Relaxed structures: In0.375Ga0.625As0.875Sb0.125/GaAs0.5625Sb0.4375 on InP(001)

Each layer is strained to the substrate's lattice, and an alloy is one quasirandom cell.

A superlattice of the two layers (As37Ga39In9Sb11), relaxed in r2SCAN:
96
Lattice="8.3226 0 0 0 8.3226 0 0 0 35.0416" pbc="T T T"
In 0.009 0.011 0.742
In 4.155 0.092 0.812
In 0.033 4.146 0.777
Ga 4.133 4.086 0.808
As 6.148 4.133 2.23
As 6.261 0.025 2.348
As 2.181 4.132 2.314
As 2.066 0.024 2.395
Ga 6.21 6.209 3.608
Ga 6.23 2.114 3.684
Ga 2.121 6.216 3.685
Ga 2.103 2.107 3.764
As 8.29 6.144 4.956
As 4.208 2.076 5.14
As 8.287 2.184 5.065
As 4.205 6.241 5.063
Ga 4.251 4.195 6.48
Ga 8.223 4.209 6.47
Ga 4.255 8.282 6.493
In 8.239 8.285 6.495
Sb 2.073 4.234 7.949
As 6.236 4.251 7.941
Sb 2.188 8.243 8.079
As 6.138 8.224 8.057
In 6.198 2.111 9.497
Ga 6.201 6.2 9.488
In 2.116 2.125 9.713
Ga 2.112 6.19 9.663
As 8.278 6.234 10.903
As 4.2 6.126 11.027
As 8.258 2.07 11.104
As 4.223 2.191 11.229
Ga 4.2 4.211 12.617
In 8.284 4.208 12.582
In 4.183 8.268 12.593
In 8.296 8.26 12.595
As 2.168 4.194 14.035
As 6.154 4.197 14.132
As 2.082 8.296 14.161
As 6.236 8.294 14.21
Ga 2.113 2.127 15.435
Ga 6.214 2.099 15.493
Ga 2.096 6.2 15.498
Ga 6.226 6.228 15.563
As 0.022 2.122 16.803
As 4.141 2.101 16.884
As 0.021 6.209 16.883
As 4.138 6.222 16.919
Ga 0.084 0.037 18.159
Ga 4.069 0.004 18.231
Ga 0.004 4.133 18.27
Ga 4.158 4.157 18.314
As 2.052 0.021 19.641
Sb 6.263 0.012 19.678
As 2.063 4.144 19.659
As 6.262 4.136 19.697
Ga 2.01 6.241 20.99
Ga 2.071 2.086 21.061
Ga 6.344 6.146 21.127
Ga 6.249 2.159 21.193
As 0.049 2.096 22.51
As 4.108 2.098 22.511
As 0.066 6.227 22.506
Sb 4.126 6.232 22.549
Ga 0.089 0.006 23.883
Ga 0.106 4.157 23.9
Ga 4.061 0.121 23.99
Ga 4.047 4.048 24.01
As 2.042 0.035 25.412
Sb 6.271 0.042 25.427
As 2.039 4.127 25.418
Sb 6.273 4.125 25.432
Ga 2.071 6.23 26.753
Ga 1.985 2.095 26.862
Ga 6.241 6.248 26.944
Ga 6.369 2.079 27.059
As 0.072 2.093 28.442
Sb 4.122 2.093 28.429
Sb 0.053 6.241 28.432
Sb 4.101 6.228 28.426
Ga 0.114 0.11 29.901
Ga 0.035 4.063 29.94
Ga 4.034 0.002 29.977
Ga 4.143 4.157 30.041
As 2.057 0.037 31.429
Sb 6.252 0.027 31.382
As 2.054 4.135 31.392
As 6.281 4.124 31.358
Ga 1.99 6.227 32.739
Ga 2.092 2.111 32.844
Ga 6.35 6.131 32.793
Ga 6.225 2.182 32.897
As 0.014 2.1 34.199
As 0.025 6.22 34.21
Sb 4.152 6.153 34.247
As 4.143 2.191 34.28
